Relaxed structures from a DFT study of Ti(N(CH3)2)2Cl2 adsorbed on Si-terminated C54-TiSi2(111) precovered with 17.6 Si per nm²

They can include metastable forms and reference structures, such as a clean host or a free molecule. Learned potentials proposed many of the starting structures, and made any amorphous part.

A slab (C4Cl2H12N2Si72Ti25), relaxed in rev-vdW-DF2 with the first 30 atoms held:
117
Lattice="11.8869 0 0 -3.2621 11.4608 0 0 0 27.5" pbc="T T F"
Si 0.07 2.651 6
Si 6.014 2.651 6
Si 2.945 6.471 6
Si 8.889 6.471 6
Si -0.123 10.292 6
Si 5.82 10.292 6
Si 3.042 1.896 6.934
Si 8.986 1.896 6.934
Si -0.026 5.716 6.934
Si 5.917 5.716 6.934
Si 2.849 9.536 6.934
Si 8.792 9.536 6.934
Ti 5.072 0.384 7.256
Ti 11.016 0.384 7.256
Ti 2.004 4.204 7.256
Ti 7.947 4.204 7.256
Ti -1.065 8.024 7.256
Ti 4.879 8.024 7.256
Ti -0.968 3.448 8.19
Ti 4.975 3.448 8.19
Ti 1.907 7.269 8.19
Ti 7.85 7.269 8.19
Ti -1.162 11.089 8.19
Ti 4.782 11.089 8.19
Si 1.062 1.936 8.512
Si 7.005 1.936 8.512
Si 3.937 5.757 8.512
Si 9.88 5.757 8.512
Si 0.868 9.577 8.512
Si 6.812 9.577 8.512
Si 3.987 1.201 9.416
Si 9.953 1.207 9.431
Si 0.94 5.046 9.42
Si 6.861 5.024 9.427
Si -2.124 8.83 9.409
Si 3.792 8.851 9.425
Si 2.891 3.449 9.626
Si 8.848 3.483 9.743
Si -0.137 7.278 9.708
Si 5.748 7.285 9.707
Si 2.7 11.122 9.726
Si 8.65 11.074 9.685
Si -0.015 2.693 10.605
Si 2.85 6.524 10.625
Si 8.842 6.481 10.635
Si -0.236 10.319 10.618
Si 5.957 2.693 10.651
Si 5.698 10.3 10.675
Ti 7.742 8.758 10.946
Ti 1.985 1.156 11.035
Ti 1.785 8.845 11.029
Ti 7.974 1.177 11.082
Ti -0.996 5.001 11.103
Ti 4.887 4.982 11.057
Ti 1.926 4.221 11.814
Ti 10.931 0.402 11.928
Ti -1.168 8.016 11.919
Ti 4.857 0.394 11.966
Si 3.921 2.73 11.992
Si 9.908 2.734 12.118
Ti 7.837 4.173 12.084
Si 6.848 6.545 12.055
Ti 4.777 7.987 12.054
Si -2.245 10.298 12.069
Si 3.687 10.385 12.164
Si 0.974 6.611 12.257
Si 6.738 9.673 13.048
Si 0.897 2.2 13.104
Si 6.817 1.838 13.209
Si 3.532 5.84 13.173
Si 0.514 9.632 13.237
Si 9.955 5.859 13.254
Si 8.615 8.1 13.332
Si 2.615 8.234 13.37
Si 8.822 0.383 13.46
Si 5.633 4.189 13.504
Si 2.585 0.322 13.561
Si 0.163 4.587 13.602
Si 4.266 1.846 14.323
Si 7.572 5.883 14.336
Si -2.952 11.022 14.322
Si 10.789 1.532 14.43
Si 9.272 3.533 14.431
Si 2.656 3.644 14.393
Si 5.317 6.73 14.587
Si -0.836 7.667 14.643
Si 3.752 10.417 14.6
Si 1.459 6.763 14.957
Si 5.628 8.983 15.034
Si 7.069 3.268 15.228
Si 1.639 9.174 15.396
Si 6.164 1.072 15.517
Si 0.457 3.17 15.508
Si 8.098 9.058 15.458
Si 3.426 5.536 15.721
Si 9.648 5.642 15.69
Cl 9.218 0.549 17.377
H -1.662 10.554 17.391
H 0.421 0.438 17.454
H 5.961 6.815 17.503
H 3.963 8.272 17.661
H 7.527 7.415 18.11
C -2.336 11.131 18.056
C 6.448 7.388 18.317
N 5.901 8.728 18.395
C 4.449 8.754 18.531
H 4.076 9.79 18.587
N 8.582 10.255 18.69
H 1.55 0.175 18.818
Ti 6.718 10.39 18.76
H -2.103 8.529 18.934
H 6.275 6.832 19.26
H 4.127 8.226 19.449
C 9.181 9.234 19.538
H 8.408 8.656 20.068
H -2.052 9.695 20.3
Cl 6.159 10.838 20.887

A slab (C4Cl2H12N2Si72Ti25), relaxed in rev-vdW-DF2 with the first 30 atoms held:
117
Lattice="11.8869 0 0 -3.2621 11.4608 0 0 0 27.5" pbc="T T F"
Si 0.07 2.651 6
Si 6.014 2.651 6
Si 2.945 6.471 6
Si 8.889 6.471 6
Si -0.123 10.292 6
Si 5.82 10.292 6
Si 3.042 1.896 6.934
Si 8.986 1.896 6.934
Si -0.026 5.716 6.934
Si 5.917 5.716 6.934
Si 2.849 9.536 6.934
Si 8.792 9.536 6.934
Ti 5.072 0.384 7.256
Ti 11.016 0.384 7.256
Ti 2.004 4.204 7.256
Ti 7.947 4.204 7.256
Ti -1.065 8.024 7.256
Ti 4.879 8.024 7.256
Ti -0.968 3.448 8.19
Ti 4.975 3.448 8.19
Ti 1.907 7.269 8.19
Ti 7.85 7.269 8.19
Ti -1.162 11.089 8.19
Ti 4.782 11.089 8.19
Si 1.062 1.936 8.512
Si 7.005 1.936 8.512
Si 3.937 5.757 8.512
Si 9.88 5.757 8.512
Si 0.868 9.577 8.512
Si 6.812 9.577 8.512
Si 3.987 1.201 9.415
Si 9.953 1.208 9.431
Si 0.939 5.045 9.42
Si 6.863 5.025 9.427
Si -2.129 8.829 9.41
Si 3.795 8.851 9.424
Si 2.89 3.45 9.625
Si 8.849 3.482 9.744
Si -0.139 7.278 9.707
Si 5.751 7.286 9.708
Si 2.699 11.12 9.723
Si 8.648 11.075 9.687
Si -0.015 2.695 10.609
Si 5.958 2.692 10.649
Si 2.853 6.524 10.625
Si 8.84 6.48 10.639
Si -0.238 10.318 10.615
Si 5.7 10.3 10.679
Ti 1.983 1.156 11.032
Ti 1.785 8.845 11.018
Ti 7.742 8.759 10.958
Ti 7.976 1.177 11.081
Ti -0.994 5.003 11.111
Ti 4.888 4.981 11.056
Ti 1.931 4.22 11.815
Ti 10.928 0.404 11.931
Ti -1.175 8.017 11.918
Ti 4.857 0.391 11.961
Si 3.921 2.726 11.987
Si 9.906 2.734 12.123
Ti 7.834 4.172 12.082
Si 6.849 6.543 12.061
Ti 4.78 7.987 12.051
Si -2.248 10.301 12.066
Si 0.972 6.614 12.242
Si 3.686 10.384 12.163
Si 0.902 2.2 13.109
Si 6.736 9.676 13.06
Si 6.814 1.833 13.206
Si 3.553 5.84 13.176
Si 0.512 9.625 13.225
Si 9.973 5.873 13.267
Si 8.613 8.105 13.359
Si 2.612 8.233 13.355
Si 2.588 0.32 13.541
Si 8.817 0.377 13.468
Si 5.636 4.183 13.504
Si 0.176 4.595 13.607
Si 4.273 1.837 14.317
Si 7.575 5.878 14.339
Si -2.954 11.03 14.319
Si 10.779 1.541 14.429
Si 9.26 3.546 14.428
Si 2.664 3.636 14.393
Si 5.322 6.723 14.617
Si -0.837 7.71 14.65
Si 3.727 10.4 14.599
Si 1.455 6.754 14.923
Si 5.607 8.983 15.032
Si 7.062 3.247 15.231
Si 1.62 9.162 15.387
Si 6.167 1.052 15.512
Si 0.458 3.175 15.509
Si 8.091 9.077 15.488
Si 3.42 5.537 15.719
Si 9.649 5.643 15.693
H 2.479 0.786 16.513
H -1.02 10.582 17.108
C 2.45 0.153 17.425
H 4.161 2.225 17.549
H 0.741 6.83 17.779
H 1.607 0.518 18.046
N 3.71 0.237 18.134
H 2.301 7.505 18.334
H -1.384 8.188 18.278
Cl 3.6 10.352 18.435
C 4.086 1.606 18.465
C 1.241 7.387 18.597
N 0.611 8.677 18.794
H 5.061 1.636 18.975
Ti 1.42 10.35 19.03
H 3.336 2.069 19.135
C -0.804 8.59 19.131
H -1.213 9.579 19.386
H 1.168 6.771 19.513
H -0.956 7.93 20.004
Cl 1.191 10.853 21.203

A slab (C4Cl2H12N2Si72Ti25), relaxed in rev-vdW-DF2 with the first 30 atoms held:
117
Lattice="11.8869 0 0 -3.2621 11.4608 0 0 0 27.5" pbc="T T F"
Si 0.07 2.651 6
Si 6.014 2.651 6
Si 2.945 6.471 6
Si 8.889 6.471 6
Si -0.123 10.292 6
Si 5.82 10.292 6
Si 3.042 1.896 6.934
Si 8.986 1.896 6.934
Si -0.026 5.716 6.934
Si 5.917 5.716 6.934
Si 2.849 9.536 6.934
Si 8.792 9.536 6.934
Ti 5.072 0.384 7.256
Ti 11.016 0.384 7.256
Ti 2.004 4.204 7.256
Ti 7.947 4.204 7.256
Ti -1.065 8.024 7.256
Ti 4.879 8.024 7.256
Ti -0.968 3.448 8.19
Ti 4.975 3.448 8.19
Ti 1.907 7.269 8.19
Ti 7.85 7.269 8.19
Ti -1.162 11.089 8.19
Ti 4.782 11.089 8.19
Si 1.062 1.936 8.512
Si 7.005 1.936 8.512
Si 3.937 5.757 8.512
Si 9.88 5.757 8.512
Si 0.868 9.577 8.512
Si 6.812 9.577 8.512
Si 3.981 1.198 9.416
Si 9.952 1.199 9.427
Si 6.86 5.028 9.428
Si 0.946 5.051 9.412
Si -2.123 8.828 9.413
Si 3.792 8.856 9.431
Si 2.886 3.457 9.629
Si 8.84 3.473 9.728
Si -0.144 7.281 9.714
Si 5.748 7.293 9.714
Si 2.707 11.127 9.733
Si 8.657 11.069 9.692
Si -0.001 2.687 10.616
Si 5.96 2.699 10.648
Si 2.877 6.539 10.605
Si 8.816 6.487 10.617
Si -0.234 10.308 10.623
Si 5.699 10.299 10.689
Ti 1.986 1.143 11.039
Ti -1.028 4.972 11.023
Ti 7.742 8.764 10.955
Ti 7.97 1.169 11.068
Ti 4.881 4.991 11.05
Ti 1.791 8.845 11.061
Ti 1.928 4.246 11.833
Ti 10.967 0.395 11.932
Ti 4.863 0.4 11.959
Si 3.905 2.728 11.954
Ti -1.14 8.002 11.953
Si 9.902 2.715 12.067
Ti 7.816 4.158 12.071
Si 6.841 6.554 12.084
Ti 4.781 8.002 12.066
Si -2.224 10.273 12.115
Si 0.958 6.572 12.182
Si 3.684 10.387 12.207
Si 0.916 2.192 13.106
Si 9.736 5.782 13.096
Si 6.774 9.668 13.069
Si 6.834 1.843 13.2
Si 3.5 5.863 13.19
Si 0.533 9.672 13.245
Si 8.866 0.402 13.426
Si 5.571 4.17 13.45
Si 8.66 8.097 13.364
Si 2.607 8.182 13.411
Si 0.051 4.701 13.547
Si 2.623 0.379 13.575
Si 4.333 1.947 14.322
Si 9.43 3.522 14.383
Si 2.664 3.717 14.4
Si 7.554 5.925 14.395
Si -0.345 7.013 14.426
Si -2.909 11.006 14.375
Si 10.826 1.478 14.453
Si 5.313 6.737 14.63
Si 3.818 10.538 14.637
Si 5.615 8.994 15.024
Si 7.189 3.434 15.096
Si 0.455 3.216 15.395
Si 1.767 9.448 15.373
Si 1.798 7.086 15.464
Si 8.055 9.045 15.47
Si 6.272 1.239 15.552
Si 9.764 5.647 15.587
Si 3.584 5.505 15.832
H 3.002 0.93 16.627
H -1.198 10.14 16.958
Cl 9.956 0.363 17.601
C 2.678 1.196 17.654
H 2.466 2.274 17.673
N 1.507 0.427 18.021
C -1.518 10.451 17.972
H 10.033 3.373 18.131
H -0.59 4.631 18.187
H -2.429 9.887 18.224
H 3.53 0.983 18.329
H -0.726 10.158 18.689
Ti -0.117 0.947 18.825
C -1.058 3.804 18.753
N -0.072 2.796 19.093
H 1.596 4.067 19.371
H 10.374 4.23 19.667
C 1.02 3.295 19.916
H 1.71 2.484 20.191
Cl 8.493 11.41 20.836
H 0.635 3.741 20.851

A slab (C4Cl2H12N2Si72Ti25), relaxed in rev-vdW-DF2 with the first 30 atoms held:
117
Lattice="11.8869 0 0 -3.2621 11.4608 0 0 0 27.5" pbc="T T F"
Si 0.07 2.651 6
Si 6.014 2.651 6
Si 2.945 6.471 6
Si 8.889 6.471 6
Si -0.123 10.292 6
Si 5.82 10.292 6
Si 3.042 1.896 6.934
Si 8.986 1.896 6.934
Si -0.026 5.716 6.934
Si 5.917 5.716 6.934
Si 2.849 9.536 6.934
Si 8.792 9.536 6.934
Ti 5.072 0.384 7.256
Ti 11.016 0.384 7.256
Ti 2.004 4.204 7.256
Ti 7.947 4.204 7.256
Ti -1.065 8.024 7.256
Ti 4.879 8.024 7.256
Ti -0.968 3.448 8.19
Ti 4.975 3.448 8.19
Ti 1.907 7.269 8.19
Ti 7.85 7.269 8.19
Ti -1.162 11.089 8.19
Ti 4.782 11.089 8.19
Si 1.062 1.936 8.512
Si 7.005 1.936 8.512
Si 3.937 5.757 8.512
Si 9.88 5.757 8.512
Si 0.868 9.577 8.512
Si 6.812 9.577 8.512
Si 3.986 1.201 9.415
Si 9.955 1.206 9.429
Si 0.943 5.047 9.418
Si 6.86 5.025 9.426
Si -2.127 8.829 9.411
Si 3.793 8.852 9.425
Si 2.89 3.451 9.626
Si 8.846 3.481 9.74
Si -0.14 7.277 9.708
Si 5.75 7.287 9.71
Si 2.698 11.121 9.724
Si 8.652 11.074 9.687
Si -0.01 2.694 10.606
Si 2.85 6.526 10.625
Si 8.835 6.479 10.636
Si -0.239 10.318 10.616
Si 5.957 2.693 10.65
Si 5.706 10.3 10.676
Ti 1.984 1.155 11.031
Ti 1.783 8.846 11.027
Ti 7.745 8.759 10.96
Ti 7.977 1.173 11.073
Ti -0.999 4.995 11.088
Ti 4.884 4.983 11.055
Ti 1.929 4.225 11.819
Ti 10.938 0.403 11.929
Ti -1.174 8.015 11.923
Ti 4.856 0.394 11.969
Si 3.919 2.726 11.986
Si 9.907 2.729 12.105
Ti 7.833 4.17 12.087
Si 6.845 6.541 12.068
Ti 4.783 7.989 12.054
Si -2.241 10.3 12.078
Si 3.689 10.386 12.152
Si 0.965 6.613 12.253
Si 0.902 2.201 13.105
Si 6.75 9.679 13.062
Si 6.828 1.833 13.197
Si 3.54 5.844 13.185
Si 9.933 5.84 13.229
Si 0.505 9.637 13.232
Si 8.619 8.1 13.365
Si 2.614 8.232 13.361
Si 8.83 0.379 13.46
Si 5.609 4.169 13.484
Si 2.588 0.338 13.553
Si 0.146 4.583 13.581
Si 4.261 1.878 14.336
Si -2.935 11.029 14.343
Si 10.794 1.529 14.432
Si 9.289 3.534 14.41
Si 2.638 3.656 14.413
Si 7.577 5.89 14.352
Si 5.318 6.71 14.621
Si -0.823 7.622 14.615
Si 3.715 10.424 14.581
Si 1.48 6.783 14.971
Si 5.579 8.978 14.996
Si 7.084 3.298 15.194
Si 1.627 9.191 15.379
Si 6.172 1.095 15.49
Si 0.438 3.199 15.514
Si 8.051 9.084 15.477
Si 3.422 5.537 15.747
Si 9.685 5.63 15.676
Cl 2.886 0.394 17.169
H -1.803 8.005 17.695
H 0.415 6.783 17.778
H 4.323 10.253 17.778
H 3.244 8.865 18.05
H 6.906 1.024 18.481
N 0.006 8.709 18.539
H -1.915 9.601 18.475
C 3.595 9.81 18.487
C 0.673 7.429 18.642
C -1.448 8.607 18.553
H 1.764 7.545 18.664
Ti 0.629 10.47 18.683
N 2.493 10.724 18.715
C 6.189 0.573 19.192
H 5.334 1.26 19.29
H 4.133 9.59 19.428
H -1.798 8.135 19.49
H 0.362 6.9 19.562
H 6.673 0.49 20.182
Cl -0.097 11.134 20.702
